Relaxed crystal structures

Ru2B3 (P63/mmc), relaxed in revTPSS:
{"group": "P6_3/mmc", "cell": {"a": 2.888, "c": 12.797}, "sites": [["Ru", "4f", "1/3", "2/3", 0.6401], ["B", "2c", "1/3", "2/3", 0.25], ["B", "4f", "1/3", "2/3", 0.0305]]}

Ru3B4 (Immm), relaxed in r2SCAN:
{"group": "Immm", "cell": {"a": 3.296, "b": 12.788, "c": 3.056}, "sites": [["Ru", "2c", 0.5, 0.5, 0], ["Ru", "4g", 0, 0.1789, 0], ["B", "4g", 0, 0.3499, 0], ["B", "4h", 0, 0.4297, 0.5]]}

Ru3B4 (R-3m), relaxed in r2SCAN:
{"group": "R-3m", "cell": {"a": 2.886, "c": 27.835}, "sites": [["Ru", "3a", 0, 0, 0], ["Ru", "6c", 0, 0, 0.1018], ["B", "6c", 0, 0, 0.2818], ["B", "6c", 0, 0, 0.1803]]}

RuB (P63/mmc), relaxed in r2SCAN:
{"group": "P6_3/mmc", "cell": {"a": 2.854, "c": 5.745}, "sites": [["Ru", "2a", 0, 0, 0], ["B", "2c", "1/3", "2/3", 0.25]]}

Ru3B4 (P63/mmc), relaxed in r2SCAN:
{"group": "P6_3/mmc", "cell": {"a": 2.946, "c": 17.821}, "sites": [["Ru", "2b", 0, 0, 0.25], ["Ru", "4f", "1/3", "2/3", 0.5992], ["B", "4f", "1/3", "2/3", 0.1767], ["B", "4f", "1/3", "2/3", 0.0218]]}

Ru3B4 (P63/mmc), relaxed in revTPSS:
{"group": "P6_3/mmc", "cell": {"a": 2.873, "c": 18.481}, "sites": [["Ru", "2d", "1/3", "2/3", 0.75], ["Ru", "4f", "1/3", "2/3", 0.5974], ["B", "4f", "1/3", "2/3", 0.1746], ["B", "4f", "1/3", "2/3", 0.0209]]}
